Relaxed structures: In8SnPb

Biaxial strain was applied to In8SnPb in the (010) plane. Positive strain is tensile. Indices refer to the conventional cell of the ordered crystal (C2/m). The atoms and the rest of the lattice relaxed, so that the only stress is the imposed one.

In8SnPb (C2/m), relaxed in PBEsol:
{"group": "C2/m", "cell": {"a": 27.729, "b": 3.463, "c": 5.555, "beta": 100.71}, "sites": [["In", "4i", 0.1005, 0, 0.673], ["In", "4i", 0.1035, 0.5, 0.1774], ["In", "4i", 0.2003, 0.5, 0.9145], ["In", "4i", 0.2008, 0, 0.4179], ["Pb", "2a", 0, 0, 0], ["Sn", "2d", 0, 0.5, 0.5]]}

In8SnPb (C2/m), relaxed in HSE12s:
{"group": "C2/m", "cell": {"a": 28.208, "b": 3.499, "c": 5.622, "beta": 100.71}, "sites": [["In", "4i", 0.1, 0, 0.6591], ["In", "4i", 0.1034, 0.5, 0.1634], ["In", "4i", 0.2004, 0.5, 0.9132], ["In", "4i", 0.2007, 0, 0.4172], ["Pb", "2a", 0, 0, 0], ["Sn", "2d", 0, 0.5, 0.5]]}

In8SnPb (C2/m), -0.8% biaxial strain in the (010) plane, relaxed in r2SCAN:
{"group": "C2/m", "cell": {"a": 27.975, "b": 3.516, "c": 5.567, "beta": 101.24}, "sites": [["In", "4i", 0.1002, 0, 0.6451], ["In", "4i", 0.1043, 0.5, 0.1494], ["In", "4i", 0.2008, 0, 0.4218], ["In", "4i", 0.2008, 0.5, 0.9162], ["Pb", "2a", 0, 0, 0], ["Sn", "2d", 0, 0.5, 0.5]]}

In8SnPb (C2/m), -0.8% biaxial strain in the (010) plane, relaxed in PBEsol:
{"group": "C2/m", "cell": {"a": 27.516, "b": 3.498, "c": 5.51, "beta": 100.75}, "sites": [["In", "4i", 0.1007, 0, 0.6791], ["In", "4i", 0.1035, 0.5, 0.1835], ["In", "4i", 0.2002, 0.5, 0.9108], ["In", "4i", 0.2007, 0, 0.414], ["Pb", "2a", 0, 0, 0], ["Sn", "2d", 0, 0.5, 0.5]]}

In8SnPb (C2/m), -0.8% biaxial strain in the (010) plane, relaxed in HSE12s:
{"group": "C2/m", "cell": {"a": 27.986, "b": 3.53, "c": 5.576, "beta": 100.68}, "sites": [["In", "4i", 0.1002, 0, 0.6582], ["In", "4i", 0.1035, 0.5, 0.1626], ["In", "4i", 0.2004, 0.5, 0.9064], ["In", "4i", 0.2007, 0, 0.4102], ["Pb", "2a", 0, 0, 0], ["Sn", "2d", 0, 0.5, 0.5]]}

In8SnPb (C2/m), -0.8% biaxial strain in the (010) plane, relaxed in HSE06:
{"group": "C2/m", "cell": {"a": 27.995, "b": 3.53, "c": 5.579, "beta": 100.62}, "sites": [["In", "4i", 0.1001, 0, 0.6588], ["In", "4i", 0.1034, 0.5, 0.1632], ["In", "4i", 0.2003, 0.5, 0.9067], ["In", "4i", 0.2007, 0, 0.4105], ["Pb", "2a", 0, 0, 0], ["Sn", "2d", 0, 0.5, 0.5]]}

In8SnPb (C2/m), -1.6% biaxial strain in the (010) plane, relaxed in r2SCAN:
{"group": "C2/m", "cell": {"a": 27.75, "b": 3.549, "c": 5.522, "beta": 101.24}, "sites": [["In", "4i", 0.1004, 0, 0.6515], ["In", "4i", 0.1043, 0.5, 0.1555], ["In", "4i", 0.2007, 0.5, 0.9126], ["In", "4i", 0.2007, 0, 0.4179], ["Pb", "2a", 0, 0, 0], ["Sn", "2d", 0, 0.5, 0.5]]}

In8SnPb (C2/m), -1.6% biaxial strain in the (010) plane, relaxed in PBEsol:
{"group": "C2/m", "cell": {"a": 27.294, "b": 3.537, "c": 5.465, "beta": 100.75}, "sites": [["In", "4i", 0.1008, 0, 0.6848], ["In", "4i", 0.1034, 0.5, 0.1895], ["In", "4i", 0.2002, 0.5, 0.9081], ["In", "4i", 0.2008, 0, 0.411], ["Pb", "2a", 0, 0, 0], ["Sn", "2d", 0, 0.5, 0.5]]}

In8SnPb (C2/m), -1.6% biaxial strain in the (010) plane, relaxed in HSE12s:
{"group": "C2/m", "cell": {"a": 27.76, "b": 3.562, "c": 5.531, "beta": 100.68}, "sites": [["In", "4i", 0.1003, 0, 0.6643], ["In", "4i", 0.1034, 0.5, 0.1685], ["In", "4i", 0.2003, 0.5, 0.9066], ["In", "4i", 0.2007, 0, 0.4099], ["Pb", "2a", 0, 0, 0], ["Sn", "2d", 0, 0.5, 0.5]]}

In8SnPb (C2/m), -1.6% biaxial strain in the (010) plane, relaxed in HSE06:
{"group": "C2/m", "cell": {"a": 27.769, "b": 3.562, "c": 5.534, "beta": 100.62}, "sites": [["In", "4i", 0.1003, 0, 0.6648], ["In", "4i", 0.1033, 0.5, 0.169], ["In", "4i", 0.2003, 0.5, 0.9068], ["In", "4i", 0.2007, 0, 0.4102], ["Pb", "2a", 0, 0, 0], ["Sn", "2d", 0, 0.5, 0.5]]}

In8SnPb (C2/m), -2.4% biaxial strain in the (010) plane, relaxed in r2SCAN:
{"group": "C2/m", "cell": {"a": 27.524, "b": 3.622, "c": 5.477, "beta": 101.24}, "sites": [["In", "4i", 0.1001, 0, 0.6557], ["In", "4i", 0.1042, 0.5, 0.1604], ["In", "4i", 0.2006, 0.5, 0.9073], ["In", "4i", 0.2007, 0, 0.4127], ["Pb", "2a", 0, 0, 0], ["Sn", "2d", 0, 0.5, 0.5]]}

In8SnPb (C2/m), -2.4% biaxial strain in the (010) plane, relaxed in PBEsol:
{"group": "C2/m", "cell": {"a": 27.072, "b": 3.613, "c": 5.421, "beta": 100.75}, "sites": [["In", "4i", 0.1005, 0, 0.6872], ["In", "4i", 0.1032, 0.5, 0.1924], ["In", "4i", 0.2002, 0.5, 0.9043], ["In", "4i", 0.2008, 0, 0.4069], ["Pb", "2a", 0, 0, 0], ["Sn", "2d", 0, 0.5, 0.5]]}

In8SnPb (C2/m), -2.4% biaxial strain in the (010) plane, relaxed in HSE12s:
{"group": "C2/m", "cell": {"a": 27.534, "b": 3.642, "c": 5.486, "beta": 100.68}, "sites": [["In", "4i", 0.0999, 0, 0.6708], ["In", "4i", 0.1031, 0.5, 0.1759], ["In", "4i", 0.2002, 0.5, 0.8997], ["In", "4i", 0.2007, 0, 0.4031], ["Pb", "2a", 0, 0, 0], ["Sn", "2d", 0, 0.5, 0.5]]}

In8SnPb (C2/m), -2.4% biaxial strain in the (010) plane, relaxed in HSE06:
{"group": "C2/m", "cell": {"a": 27.543, "b": 3.642, "c": 5.489, "beta": 100.62}, "sites": [["In", "4i", 0.0998, 0, 0.6831], ["In", "4i", 0.1029, 0.5, 0.1885], ["In", "4i", 0.1999, 0.5, 0.9026], ["In", "4i", 0.2006, 0, 0.4059], ["Pb", "2a", 0, 0, 0], ["Sn", "2d", 0, 0.5, 0.5]]}

In8SnPb (C2/m), -2.4% biaxial strain in the (010) plane, other dimensions held, relaxed in r2SCAN:
{"group": "C2/m", "cell": {"a": 27.524, "b": 3.485, "c": 5.477, "beta": 101.24}, "sites": [["In", "4i", 0.1007, 0, 0.6492], ["In", "4i", 0.1044, 0.5, 0.1532], ["In", "4i", 0.2008, 0.5, 0.9079], ["In", "4i", 0.2009, 0, 0.4127], ["Pb", "2a", 0, 0, 0], ["Sn", "2d", 0, 0.5, 0.5]]}

In8SnPb (C2/m), -2.4% biaxial strain in the (010) plane, other dimensions held, relaxed in PBEsol:
{"group": "C2/m", "cell": {"a": 27.072, "b": 3.463, "c": 5.421, "beta": 100.75}, "sites": [["In", "4i", 0.101, 0, 0.6775], ["In", "4i", 0.1036, 0.5, 0.1816], ["In", "4i", 0.2003, 0.5, 0.9073], ["In", "4i", 0.2008, 0, 0.4101], ["Pb", "2a", 0, 0, 0], ["Sn", "2d", 0, 0.5, 0.5]]}

In8SnPb (C2/m), -2.4% biaxial strain in the (010) plane, other dimensions held, relaxed in HSE12s:
{"group": "C2/m", "cell": {"a": 27.534, "b": 3.498, "c": 5.486, "beta": 100.68}, "sites": [["In", "4i", 0.1006, 0, 0.6624], ["In", "4i", 0.1036, 0.5, 0.1666], ["In", "4i", 0.2004, 0.5, 0.9035], ["In", "4i", 0.2008, 0, 0.4067], ["Pb", "2a", 0, 0, 0], ["Sn", "2d", 0, 0.5, 0.5]]}

In8SnPb (C2/m), -2.4% biaxial strain in the (010) plane, other dimensions held, relaxed in HSE06:
{"group": "C2/m", "cell": {"a": 27.543, "b": 3.498, "c": 5.489, "beta": 100.62}, "sites": [["In", "4i", 0.1005, 0, 0.6636], ["In", "4i", 0.1035, 0.5, 0.1678], ["In", "4i", 0.2003, 0.5, 0.9038], ["In", "4i", 0.2008, 0, 0.407], ["Pb", "2a", 0, 0, 0], ["Sn", "2d", 0, 0.5, 0.5]]}
